Relaxed structures: Nb2C

A uniaxial stress strained Nb2C along [11-20]. Positive strain is tensile. The atoms and the rest of the lattice relaxed, so that the only stress is the imposed one.

Nb2C (P-31m), -1% uniaxial strain along [11-20], relaxed in r2SCAN (VASP):
{"group": "C2/m", "cell": {"a": 5.375, "b": 9.438, "c": 4.958, "beta": 90.12}, "sites": [["C", "2a", 0, 0, 0], ["C", "4h", 0, 0.3331, 0.5], ["Nb", "4i", 0.1632, 0.5, 0.7497], ["Nb", "8j", 0.1692, 0.1689, 0.7514]]}

Nb2C (P-31m), -1% uniaxial strain along [11-20], relaxed in PBEsol (Quantum ESPRESSO):
{"group": "C2/m", "cell": {"a": 5.329, "b": 9.351, "c": 4.936, "beta": 90.11}, "sites": [["C", "2a", 0, 0, 0], ["C", "4h", 0, 0.3331, 0.5], ["Nb", "4i", 0.1638, 0.5, 0.7485], ["Nb", "8j", 0.1685, 0.1684, 0.7501]]}

Nb2C (P-31m), -2% uniaxial strain along [11-20], relaxed in r2SCAN (VASP):
{"group": "C2/m", "cell": {"a": 5.321, "b": 9.471, "c": 4.972, "beta": 90.25}, "sites": [["C", "2a", 0, 0, 0], ["C", "4h", 0, 0.3329, 0.5], ["Nb", "4i", 0.1641, 0.5, 0.7482], ["Nb", "8j", 0.1697, 0.1689, 0.752]]}

Nb2C (P-31m), -2% uniaxial strain along [11-20], relaxed in PBEsol (Quantum ESPRESSO):
{"group": "C2/m", "cell": {"a": 5.275, "b": 9.381, "c": 4.952, "beta": 90.24}, "sites": [["C", "2a", 0, 0, 0], ["C", "4h", 0, 0.3329, 0.5], ["Nb", "4i", 0.1645, 0.5, 0.7471], ["Nb", "8j", 0.1688, 0.1684, 0.7507]]}

Nb2C (P-31m), -3% uniaxial strain along [11-20], relaxed in r2SCAN (VASP):
{"group": "C2/m", "cell": {"a": 5.267, "b": 9.506, "c": 4.987, "beta": 90.39}, "sites": [["C", "2a", 0, 0, 0], ["C", "4h", 0, 0.3326, 0.5], ["Nb", "4i", 0.165, 0.5, 0.7465], ["Nb", "8j", 0.1702, 0.1689, 0.7527]]}

Nb2C (P-31m), -3% uniaxial strain along [11-20], relaxed in PBEsol (Quantum ESPRESSO):
{"group": "C2/m", "cell": {"a": 5.221, "b": 9.413, "c": 4.967, "beta": 90.35}, "sites": [["C", "2a", 0, 0, 0], ["C", "4h", 0, 0.3326, 0.5], ["Nb", "4i", 0.1651, 0.5, 0.7456], ["Nb", "8j", 0.169, 0.1684, 0.7513]]}

Nb2C (P-31m), -3% uniaxial strain along [11-20], other dimensions held, relaxed in r2SCAN (VASP):
{"group": "C2/m", "cell": {"a": 5.267, "b": 9.405, "c": 4.946, "beta": 90.0}, "sites": [["C", "2a", 0, 0, 0], ["C", "4h", 0, 0.333, 0.5], ["Nb", "4i", 0.1641, 0.5, 0.7485], ["Nb", "8j", 0.1691, 0.169, 0.7526]]}

Nb2C (P-31m), -3% uniaxial strain along [11-20], other dimensions held, relaxed in PBEsol (Quantum ESPRESSO):
{"group": "C2/m", "cell": {"a": 5.221, "b": 9.323, "c": 4.922, "beta": 90.0}, "sites": [["C", "2a", 0, 0, 0], ["C", "4h", 0, 0.333, 0.5], ["Nb", "4i", 0.1644, 0.5, 0.7474], ["Nb", "8j", 0.1682, 0.1686, 0.7514]]}
